Relaxed structures from a DFT study of an N dangling bond (backed by two Ga and one Al) near the interface of Si3N4 on the polar faces of Al0.25Ga0.75N

They can include metastable forms and reference structures, such as a clean host or a free molecule. Learned potentials proposed many of the starting structures, and made any amorphous part.

A reaction's end (Al20Ga55H22N146Si50, net moment 1 μB), relaxed in HSE06:
293
Lattice="11.4786 0 0 -0.4415 11.4701 0 -0.3003 -0.2072 23.7841" pbc="T T T"
H 7.258 10.352 0.027
N 10.216 1.215 0.473
N 0.051 6.64 0.532
N 9.188 4.426 0.671
N 7.008 1.994 0.808
N 3.846 2.73 0.838
N 0.762 3.533 0.842
N 6.099 5.038 0.763
N 10.581 9.693 0.834
N 4.348 11.093 0.791
N 8.318 7.384 0.917
N 5.258 8.053 0.916
N 2.142 8.915 0.853
N 1.656 0.431 0.977
N 3.111 5.818 0.962
N 7.489 10.435 1.008
Ga 8.76 2.511 1.243
Ga 10.153 7.871 1.335
Al 9.266 10.981 1.318
Ga 6.566 0.29 1.448
Ga 3.387 0.904 1.437
Al 0.421 1.689 1.363
Ga 5.701 3.203 1.401
Ga 10.964 4.882 1.396
Ga 7.843 5.585 1.44
Ga 1.802 7.066 1.373
Al 0.856 10.202 1.427
Ga 2.591 4.106 1.461
Al 4.774 6.28 1.455
Ga 7.002 8.647 1.543
Ga 3.919 9.345 1.497
N 9.237 10.947 3.237
N 0.365 1.767 3.278
N 8.803 2.527 3.254
N 10.972 4.857 3.309
N 10.11 7.85 3.294
N 0.87 10.085 3.335
N 6.541 0.217 3.389
N 3.507 0.965 3.387
N 5.671 3.332 3.36
N 2.583 4.065 3.407
N 7.834 5.556 3.364
N 4.834 6.339 3.376
N 1.74 7.122 3.37
N 3.907 9.332 3.424
N 6.958 8.623 3.452
Ga 1.697 0.457 3.914
Ga 10.106 1.251 3.944
Ga 7.008 2.026 3.934
Al 3.048 5.839 3.921
Ga 10.556 9.657 3.933
Ga 3.912 2.764 3.99
Ga 0.81 3.531 3.967
Ga 9.211 4.297 3.952
Al 6.096 5.066 3.975
Ga -0.025 6.618 3.993
Ga 8.338 7.35 3.978
Al 5.224 8.088 4.015
Al 2.148 8.863 3.998
Ga 7.466 10.442 3.975
Ga 4.354 11.153 4.04
N 3.001 5.85 5.849
N 1.698 0.467 5.891
N 10.1 1.233 5.896
N 6.992 1.966 5.905
N 3.898 2.757 5.932
N 0.777 3.551 5.921
N 9.255 4.306 5.902
N 6.11 5.05 5.86
N -0.029 6.565 5.943
N 8.338 7.366 5.914
N 5.196 8.136 5.894
N 2.167 8.858 5.9
N 10.539 9.657 5.884
N 7.427 10.46 5.926
N 4.372 11.136 5.99
Al 6.551 0.219 6.533
Ga 8.765 2.504 6.514
Ga 5.671 3.265 6.534
Ga 2.572 4.058 6.522
Al 10.986 4.808 6.524
Ga 7.876 5.564 6.498
Ga 4.775 6.326 6.515
Al 1.724 7.1 6.492
Ga 10.115 7.88 6.535
Ga 6.978 8.649 6.507
Al 3.897 9.37 6.524
Ga 0.835 10.153 6.547
Ga 9.215 10.922 6.546
Ga 3.455 0.97 6.564
Ga 0.389 1.743 6.556
N 6.535 0.218 8.437
N 10.989 4.793 8.419
N 7.824 5.556 8.433
N 1.723 7.099 8.382
N 3.919 9.332 8.414
N 3.421 1.004 8.527
N 0.415 1.703 8.528
N 8.755 2.503 8.455
N 5.628 3.286 8.491
N 2.609 4.011 8.482
N 4.823 6.318 8.474
N 10.102 7.913 8.476
N 6.941 8.629 8.451
N 0.843 10.194 8.521
N 9.209 10.916 8.498
Ga 9.196 4.311 9.024
Al 6.101 5.035 9.049
Ga -0.042 6.606 9.026
Ga 8.309 7.362 9.015
Al 5.217 8.092 9.029
Ga 10.086 1.237 9.108
Ga 6.977 2.001 9.091
Al 3.894 2.761 9.103
Ga 0.841 3.518 9.129
Ga 3.017 5.818 9.091
Ga 2.15 8.86 9.11
Ga 7.423 10.41 9.086
Ga 4.307 11.136 9.065
Al 1.715 0.456 9.168
Ga 10.557 9.695 9.192
N 9.187 4.31 10.947
N 6.116 5 10.941
N 8.33 7.38 10.923
N 5.197 8.085 10.917
N 3.894 2.767 11.003
N 2.954 5.843 11.039
N -0.029 6.642 10.95
N 7.421 10.409 11.05
N 4.256 11.046 11.005
N 1.679 0.452 11.092
N 10.062 1.293 11.052
N 7.028 1.98 11.061
N 0.812 3.497 11.125
N 2.166 8.807 11.079
N 10.549 9.753 11.213
Ga 10.959 4.863 11.519
Ga 6.456 0.167 11.592
Al 0.346 1.709 11.646
Al 8.778 2.575 11.571
Ga 5.66 3.23 11.629
Ga 7.851 5.614 11.569
Ga 4.772 6.27 11.558
Ga 10.084 7.899 11.602
Ga 6.967 8.593 11.563
Al 3.913 9.264 11.605
Ga 3.469 0.967 11.704
Al 1.658 7.073 11.678
Ga 2.595 4.058 11.782
Ga 9.121 11.025 11.755
Ga 0.933 10.117 11.87
H 0.232 1.516 13.226
H 3.705 1.127 13.287
N 6.083 0.024 13.424
N 8.931 2.937 13.376
N 10.778 5.191 13.445
N 6.947 8.264 13.447
N 8.054 5.749 13.482
N 4.992 6.098 13.455
N 1.367 7.156 13.549
N 9.957 7.801 13.493
N 4.03 8.68 13.56
N 5.556 3.141 13.737
N 2.933 4.277 13.661
N 9.004 0.001 13.809
N 1.565 9.829 13.822
H -0.034 4.531 13.871
Si 9.135 4.556 13.919
H 6.525 3.398 13.953
Si 8.357 7.389 13.991
Si 5.455 7.61 14.044
H 4.236 9.612 13.952
Si -0.241 6.833 14.101
Si 4.53 4.653 14.221
H 0.436 2.661 14.301
Si 2.357 8.342 14.332
Si 5.597 1.356 14.45
H 9.308 10.982 14.357
Si 6.939 11.194 14.491
Si 8.829 1.724 14.564
N 0.541 3.393 15.013
N 7.25 1.39 15.148
Si 2.16 3.911 15.129
Si 0.906 10.606 15.12
N 1.536 0.807 15.383
N 10.677 10.674 15.499
N 9.183 4.313 15.588
N 3.349 2.755 15.721
N 8.404 7.806 15.7
N 4.641 0.483 15.76
N 10.092 1.845 15.756
N -0.416 6.774 15.849
N 5.638 7.663 15.757
N 6.555 10.176 15.784
Si 10.6 3.466 16.024
N 4.679 4.85 15.953
N 2.765 8.054 16.028
Si -0.093 0.826 16.112
Si 3.021 1.192 16.154
H 8.999 5.1 16.191
N 1.932 5.259 16.254
Si 6.995 8.582 16.281
Si 9.762 7.554 16.702
Si 4.515 3.363 16.845
Si 4.324 7.948 16.753
N 1.253 10.012 16.779
Si 5.225 10.874 16.766
H 6.4 2.078 16.924
Si 0.479 5.763 16.994
Si 3.418 5.406 17.069
Si -0.401 10.213 17.117
N 4.203 9.591 17.396
N 11.054 4.232 17.46
Si 2.471 9.174 17.534
N 5.676 2.391 17.576
H 6.811 6.079 17.729
N 10.194 8.933 17.674
N -0.173 0.325 17.836
N 2.598 1.348 17.804
N 6.779 0.145 17.997
N 9.407 6.453 17.96
N 4.025 6.719 17.965
N 7.056 8.781 17.999
N 3.48 4.012 18.073
H 2.105 0.584 18.242
N 0.615 6.788 18.41
H 8.704 2.191 18.618
Si 7.943 6.007 18.67
Si 7.287 10.396 18.689
Si 2.678 2.724 18.813
Si 10.066 3.919 18.903
Si 5.868 1.311 19.005
N 9.652 2.243 18.974
Si 10.347 0.712 19.25
N 8.359 4.447 19.214
Si 10.601 6.55 19.221
N 2.102 8.855 19.302
Si 9.92 9.33 19.309
N 8.885 10.738 19.26
Si 6.509 8.135 19.572
Si 4.277 6.295 19.682
N 5.015 -0.038 19.824
N 1.303 3.021 19.841
Si 1.61 7.264 19.787
N 10.951 5.008 19.92
N 3.821 2.27 19.989
N 5.424 4.916 20.031
N 2.56 5.856 20.133
N 7.543 6.899 20.112
N 4.92 7.925 20.138
N 9.918 7.862 20.144
N -0.17 10.006 20.111
N 6.399 2.502 20.219
N 6.662 9.766 20.172
Si 7.1 4.068 20.298
N 2.135 0.277 20.418
Si 1.137 4.657 20.473
Si 4.889 3.369 20.613
Si 3.777 0.69 20.686
Si 4.861 9.791 20.682
Si 1.711 10.013 20.693
Si 1.139 1.576 20.924
H -0.551 10.574 20.88
N 10.986 0.927 20.986
Si 8.726 7.413 21.328
H 0.103 8.164 21.336
N 0.655 7.318 21.36
N 3.315 9.949 21.541
Si 7.325 10.131 21.766
N 8.41 0.314 21.997
N 7.352 4.336 22.034
H 1.002 9.684 21.976
N 0.781 4.826 22.186
N 9.556 6.05 22.2
N 8.275 8.792 22.171
H 7.593 0.848 22.306
N 4.506 3.662 22.267
N 5.646 10.208 22.291
N 4.102 0.961 22.355
Si 9.832 1.274 22.375
N 1.673 2.294 22.408
N 10.123 3.047 22.379
H 5.473 6.154 22.394
Si -0.163 6.227 22.5
Si 8.963 4.418 22.682
Si 5.765 4.762 22.792
Si 4.152 10.865 22.829
Si 3.434 2.421 22.902
Si 0.382 3.35 22.903
H 1.897 8.723 23.616
H 10.237 9.469 23.597
H 7.965 7.331 23.693
H 4.983 7.893 23.68

A reaction's end (Al20Ga55H20N146Si50, net moment 1 μB), relaxed in HSE06:
291
Lattice="11.4786 0 0 -0.4415 11.4701 0 -0.3003 -0.2072 23.7841" pbc="T T T"
H 7.278 10.321 0.018
N 10.194 1.206 0.473
N 0.039 6.634 0.525
N 9.173 4.411 0.674
N 6.99 1.983 0.799
N 3.832 2.712 0.829
N 0.75 3.527 0.832
N 6.091 5.029 0.762
N 10.552 9.69 0.824
N 4.302 11.075 0.766
N 8.308 7.374 0.917
N 5.246 8.041 0.912
N 1.631 0.43 0.953
N 3.105 5.798 0.956
N 7.463 10.423 1.004
N 2.108 8.902 1.063
Ga 8.742 2.502 1.24
Ga 10.143 7.862 1.329
Al 9.241 10.977 1.315
Ga 6.534 0.279 1.421
Ga 3.362 0.892 1.432
Al 0.399 1.69 1.354
Ga 5.686 3.194 1.394
Ga 10.95 4.875 1.389
Ga 7.834 5.576 1.439
Ga 1.786 7.027 1.36
Al 0.808 10.22 1.433
Ga 2.58 4.088 1.455
Al 4.765 6.268 1.452
Ga 6.991 8.631 1.542
Ga 3.924 9.336 1.504
N 9.223 10.941 3.233
N 0.355 1.762 3.271
N 8.791 2.519 3.25
N 10.962 4.85 3.303
N 10.103 7.844 3.291
N 0.85 10.088 3.342
N 6.526 0.209 3.369
N 3.493 0.956 3.38
N 5.661 3.324 3.354
N 2.575 4.054 3.402
N 7.826 5.549 3.363
N 4.827 6.33 3.373
N 1.733 7.107 3.376
N 6.95 8.614 3.45
N 3.91 9.327 3.435
Ga 1.686 0.458 3.921
Ga 10.096 1.245 3.94
Ga 6.998 2.016 3.925
Ga 9.202 4.289 3.948
Al 3.044 5.827 3.92
Ga 10.537 9.649 3.935
Ga 3.904 2.756 3.987
Ga 0.801 3.526 3.963
Al 6.089 5.057 3.973
Ga -0.036 6.609 3.991
Ga 8.331 7.342 3.976
Al 5.221 8.078 4.019
Al 2.14 8.857 3.985
Ga 7.45 10.437 3.969
Ga 4.346 11.15 4.04
N 3 5.843 5.847
N 1.694 0.464 5.893
N 10.096 1.228 5.893
N 6.988 1.959 5.899
N 3.895 2.751 5.928
N 0.774 3.546 5.918
N 9.252 4.301 5.899
N 6.108 5.043 5.858
N -0.033 6.559 5.941
N 8.335 7.36 5.912
N 5.194 8.128 5.896
N 2.164 8.853 5.892
N 10.533 9.652 5.884
N 7.422 10.456 5.92
N 4.368 11.132 5.988
Al 6.548 0.214 6.532
Ga 8.761 2.5 6.511
Ga 5.668 3.259 6.532
Ga 2.569 4.052 6.521
Al 10.982 4.802 6.522
Ga 7.874 5.558 6.497
Ga 4.774 6.319 6.516
Al 1.722 7.095 6.486
Ga 10.112 7.874 6.534
Ga 6.977 8.645 6.506
Al 3.894 9.365 6.52
Ga 0.832 10.146 6.544
Ga 9.209 10.918 6.544
Ga 3.453 0.966 6.565
Ga 0.384 1.74 6.557
N 6.538 0.215 8.436
N 10.991 4.79 8.418
N 7.827 5.552 8.432
N 1.726 7.095 8.378
N 6.946 8.626 8.449
N 3.922 9.328 8.411
N 3.423 1 8.525
N 0.416 1.7 8.526
N 8.757 2.501 8.453
N 5.631 3.283 8.489
N 2.611 4.007 8.481
N 4.827 6.314 8.474
N 10.105 7.91 8.474
N 0.846 10.19 8.517
N 9.211 10.914 8.495
Ga 9.199 4.309 9.028
Ga -0.038 6.602 9.024
Ga 8.313 7.358 9.016
Al 5.222 8.088 9.027
Ga 10.087 1.235 9.108
Ga 6.98 1.998 9.091
Al 3.897 2.758 9.102
Ga 0.843 3.515 9.13
Al 6.106 5.032 9.051
Ga 3.021 5.814 9.089
Ga 2.154 8.856 9.107
Ga 7.427 10.408 9.086
Ga 4.311 11.132 9.063
Al 1.717 0.452 9.165
Ga 10.559 9.693 9.19
N 6.127 4.998 10.944
N -0.019 6.64 10.947
N 8.342 7.379 10.924
N 5.211 8.083 10.915
N 3.902 2.764 11.001
N 9.195 4.311 10.951
N 2.964 5.84 11.036
N 7.43 10.409 11.048
N 4.265 11.045 11.003
N 1.686 0.45 11.087
N 10.067 1.294 11.051
N 7.037 1.979 11.061
N 0.819 3.495 11.126
N 2.177 8.805 11.075
N 10.556 9.753 11.208
Ga 10.967 4.864 11.525
Ga 6.464 0.166 11.592
Al 0.353 1.706 11.645
Al 8.786 2.577 11.576
Ga 5.668 3.227 11.628
Ga 7.86 5.617 11.581
Ga 4.782 6.269 11.557
Ga 10.097 7.898 11.602
Ga 6.982 8.593 11.564
Al 3.925 9.262 11.6
Ga 3.474 0.964 11.703
Al 1.668 7.071 11.674
Ga 2.603 4.056 11.781
Ga 9.13 11.026 11.754
Ga 0.942 10.115 11.865
H 0.237 1.504 13.223
H 3.705 1.119 13.285
N 6.096 0.024 13.425
N 8.942 2.944 13.382
N 10.795 5.197 13.452
N 8.076 5.765 13.495
N 5.008 6.1 13.454
N 1.387 7.155 13.546
N 9.985 7.81 13.494
N 6.975 8.272 13.45
N 4.053 8.685 13.552
N 5.571 3.137 13.732
N 2.948 4.277 13.658
N 9.02 0.003 13.807
N 1.571 9.831 13.812
H 6.541 3.391 13.944
H -0.019 4.532 13.875
Si 9.152 4.563 13.928
H 4.26 9.617 13.943
Si 8.39 7.407 14.006
Si 5.484 7.61 14.041
Si -0.22 6.838 14.113
Si 4.548 4.65 14.215
H 0.452 2.648 14.305
Si 2.378 8.345 14.312
H 9.318 10.982 14.359
Si 5.611 1.353 14.455
Si 6.955 11.194 14.488
Si 8.843 1.725 14.566
N 0.555 3.389 15.007
Si 2.174 3.905 15.124
Si 0.899 10.605 15.109
N 7.264 1.389 15.15
N 1.529 0.806 15.379
N 10.675 10.654 15.529
N 9.205 4.316 15.595
N 3.37 2.745 15.706
N 8.459 7.853 15.713
N 4.661 0.477 15.769
N 10.102 1.839 15.765
N 5.684 7.656 15.751
N 6.585 10.18 15.786
N 4.698 4.838 15.946
N -0.391 6.788 15.864
Si 10.618 3.459 16.023
N 2.804 8.048 16.004
Si -0.095 0.81 16.134
Si 3.026 1.184 16.143
H 9.042 5.106 16.202
N 1.943 5.254 16.252
Si 7.031 8.59 16.288
Si 9.802 7.582 16.747
Si 4.369 7.933 16.744
N 1.282 10.023 16.746
Si 4.532 3.348 16.841
Si 5.268 10.869 16.776
H 6.413 2.06 16.924
Si 0.487 5.752 17.003
Si 3.435 5.397 17.055
Si -0.368 10.201 17.148
Si 2.506 9.163 17.444
N 4.239 9.579 17.374
N 11.066 4.215 17.465
N 5.688 2.365 17.578
H 6.81 6.052 17.697
N 2.591 1.361 17.788
N 10.296 8.917 17.785
N -0.145 0.316 17.857
N 9.401 6.432 17.942
N 4.049 6.706 17.949
N 6.843 0.125 18.029
N 7.078 8.773 18.003
N 3.494 4.009 18.06
H 2.031 0.626 18.189
N 0.601 6.749 18.435
H 8.747 2.147 18.517
Si 7.931 5.996 18.65
Si 7.366 10.365 18.728
Si 2.674 2.734 18.797
Si 10.062 3.894 18.904
Si 5.905 1.286 19.007
N 9.651 2.213 18.975
N 8.355 4.434 19.2
Si 10.569 6.518 19.227
N 2.107 8.847 19.18
Si 10.364 0.688 19.273
N 8.975 10.677 19.35
Si 10.106 9.301 19.484
Si 6.499 8.128 19.565
Si 4.271 6.283 19.669
N 4.983 -0.057 19.807
N 1.3 3.034 19.823
Si 1.601 7.267 19.782
N 10.932 4.982 19.93
N 3.812 2.297 19.982
N 5.421 4.909 20.028
N 2.561 5.863 20.121
N 7.495 6.864 20.099
N 4.893 7.93 20.116
N 6.397 2.489 20.223
N 9.891 7.779 20.165
N 6.64 9.757 20.168
Si 7.103 4.06 20.293
N 2.137 0.321 20.356
N -0.027 9.891 20.434
Si 1.718 10.064 20.421
Si 1.127 4.662 20.465
Si 4.894 3.37 20.611
Si 4.785 9.746 20.646
Si 3.771 0.731 20.653
Si 1.128 1.602 20.903
N 10.988 0.938 20.996
H -0.384 10.702 20.952
Si 8.689 7.377 21.317
H 0.157 8.226 21.345
N 0.688 7.357 21.382
N 3.146 9.9 21.504
Si 7.261 10.092 21.767
N 8.375 0.276 22.019
N 7.346 4.326 22.032
N 0.773 4.83 22.179
N 9.543 6.031 22.209
N 8.198 8.743 22.176
H 7.568 0.827 22.33
N 4.065 0.939 22.331
N 4.508 3.643 22.268
N 5.531 10.15 22.252
Si 9.811 1.257 22.372
N 1.666 2.299 22.393
N 10.107 3.036 22.38
H 5.461 6.141 22.392
Si -0.168 6.242 22.483
Si 8.956 4.408 22.684
Si 5.761 4.751 22.79
Si 4.046 10.824 22.798
Si 3.42 2.412 22.891
Si 0.367 3.351 22.891
H 10.21 9.466 23.587
H 7.954 7.331 23.691
H 4.97 7.888 23.677
